Relaxed structures: Hf4VGa3

Films of Hf4VGa3 were cut with (100) or (101) faces. Each has the bulk's composition, and bare surfaces. Indices refer to the conventional cell of the ordered crystal (I4/mcm). The in-plane lattice was held at the bulk's, and all atoms relaxed.

Hf4VGa3 (I4/mcm), relaxed in PBEsol:
{"group": "I4/mcm", "cell": {"a": 10.438, "c": 5.168}, "sites": [["Ga", "4a", 0, 0, 0.25], ["Ga", "8h", 0.154, 0.346, 0.5], ["Hf", "16k", 0.0812, 0.2214, 0], ["V", "4b", 0, 0.5, 0.25]]}

The (100) surface of Hf4VGa3 (I4/mcm), 10.4 Å film, relaxed in r2SCAN:
32
Lattice="10.4989 0 0 0 5.2244 0 0 0 22.8415" pbc="T T F"
Hf 6.269 0 6.643
Hf 4.23 2.612 6.643
Ga 9 0 7.216
Ga 1.499 2.612 7.216
Hf 2.818 0 7.773
Hf 7.681 2.612 7.773
Ga 5.249 1.306 8.828
Ga 5.249 3.918 8.828
V 0 1.306 8.987
V 0 3.918 8.987
Hf 7.593 0 9.57
Hf 2.906 2.612 9.57
Ga 1.699 0 10.428
Ga 8.8 2.612 10.428
Hf 4.421 0 11.188
Hf 6.078 2.612 11.188
Hf 9.671 0 11.654
Hf 0.828 2.612 11.654
Ga 6.949 0 12.414
Ga 3.55 2.612 12.414
Hf 2.343 0 13.271
Hf 8.156 2.612 13.271
V 5.249 1.306 13.855
V 5.249 3.918 13.855
Ga 0 1.306 14.013
Ga 0 3.918 14.013
Hf 8.067 0 15.069
Hf 2.431 2.612 15.069
Ga 3.751 0 15.625
Ga 6.748 2.612 15.625
Hf 1.019 0 16.198
Hf 9.48 2.612 16.198

The (100) surface of Hf4VGa3 (I4/mcm), 10.4 Å film, relaxed in PBEsol:
32
Lattice="10.4384 0 0 0 5.1683 0 0 0 22.8415" pbc="T T F"
Hf 6.24 0 6.679
Hf 4.198 2.584 6.679
Ga 8.964 0 7.222
Ga 1.474 2.584 7.222
Hf 2.804 0 7.795
Hf 7.634 2.584 7.795
Ga 5.219 1.292 8.853
Ga 5.219 3.876 8.853
V 0 1.292 8.997
V 0 3.876 8.997
Hf 7.558 0 9.571
Hf 2.881 2.584 9.571
Ga 1.694 0 10.441
Ga 8.744 2.584 10.441
Hf 4.393 0 11.198
Hf 6.046 2.584 11.198
Hf 9.612 0 11.643
Hf 0.827 2.584 11.643
Ga 6.913 0 12.401
Ga 3.525 2.584 12.401
Hf 2.339 0 13.271
Hf 8.1 2.584 13.271
V 5.219 1.292 13.844
V 5.219 3.876 13.844
Ga 0 1.292 13.988
Ga 0 3.876 13.988
Hf 8.023 0 15.046
Hf 2.415 2.584 15.046
Ga 3.745 0 15.62
Ga 6.694 2.584 15.62
Hf 1.021 0 16.162
Hf 9.417 2.584 16.162

The (101) surface of Hf4VGa3 (I4/mcm), 11.6 Å film, relaxed in r2SCAN:
40
Lattice="7.87 -0.0039 0 -0.8632 7.8225 0 0 0 23.8271" pbc="T T F"
Hf 5.911 5.572 6.656
Ga 7.39 0.35 6.994
Ga 3.444 1.703 6.963
Hf 1.206 7.018 7.094
Hf 6.006 2.762 7.426
V 3.166 4.275 7.543
Ga 0.393 4.466 7.728
Hf 3.986 7.314 8.039
Hf 1.183 1.935 8.57
Ga 4.872 4.955 9.267
Hf -0.713 6.617 9.379
Ga 6.532 1.152 9.545
V 2.243 5.131 9.534
Hf 3.977 2.385 9.737
Ga 1.787 7.695 9.986
Hf 7.168 3.754 10.359
Hf 4.299 7.144 11.139
Ga 1.817 3.339 11.497
Hf 0.421 0.847 11.669
Ga 5.733 1.936 11.914
V 1.426 5.916 11.914
Hf 4.368 4.359 12.158
Ga 6.693 6.019 12.33
Hf 3.197 1.083 12.688
Hf 7.383 3.561 13.468
Ga 3.156 6.468 13.841
Hf 6.372 0.24 14.09
Ga 4.867 2.644 14.282
V 0.557 6.642 14.293
Hf 2.357 3.866 14.448
Ga 0.958 1.414 14.56
Hf 5.366 5.235 15.257
Hf 3.399 0.79 15.788
Ga 0.098 4.73 16.099
V -0.395 7.466 16.284
Hf 6.524 2.298 16.401
Hf 2.545 5.818 16.733
Ga 3.975 3.41 16.833
Ga 4.888 7.458 16.864
Hf 1.458 2.514 17.171

The (101) surface of Hf4VGa3 (I4/mcm), 11.6 Å film, relaxed in PBEsol:
40
Lattice="7.8204 0 0 -0.8539 7.7736 0 0 0 23.8271" pbc="T T F"
Hf 5.844 5.541 6.737
Ga 7.336 0.383 7.048
Ga 3.415 1.712 7.006
Hf 1.216 6.981 7.217
Hf 5.955 2.779 7.478
V 3.107 4.262 7.622
Ga 0.384 4.433 7.752
Hf 3.967 7.284 8.079
Hf 1.177 1.943 8.624
Ga 4.84 4.927 9.311
Hf -0.716 6.579 9.405
Ga 6.492 1.156 9.567
V 2.22 5.099 9.554
Hf 3.952 2.362 9.759
Ga 1.78 7.651 10.021
Hf 7.13 3.741 10.378
Hf 4.281 7.106 11.154
Ga 1.806 3.309 11.502
Hf 0.418 0.831 11.682
Ga 5.702 1.932 11.914
V 1.4 5.857 11.914
Hf 4.331 4.333 12.146
Ga 6.643 5.983 12.325
Hf 3.18 1.084 12.673
Hf 7.345 3.548 13.449
Ga 3.142 6.431 13.807
Hf 6.321 0.239 14.068
Ga 4.845 2.632 14.26
V 0.557 6.59 14.273
Hf 2.348 3.833 14.423
Ga 0.954 1.401 14.516
Hf 5.354 5.208 15.203
Hf 3.392 0.792 15.748
Ga 0.095 4.692 16.076
V -0.372 7.38 16.205
Hf 6.517 2.276 16.35
Hf 2.537 5.797 16.61
Ga 3.985 3.386 16.779
Ga 4.88 7.407 16.821
Hf 1.454 2.467 17.09
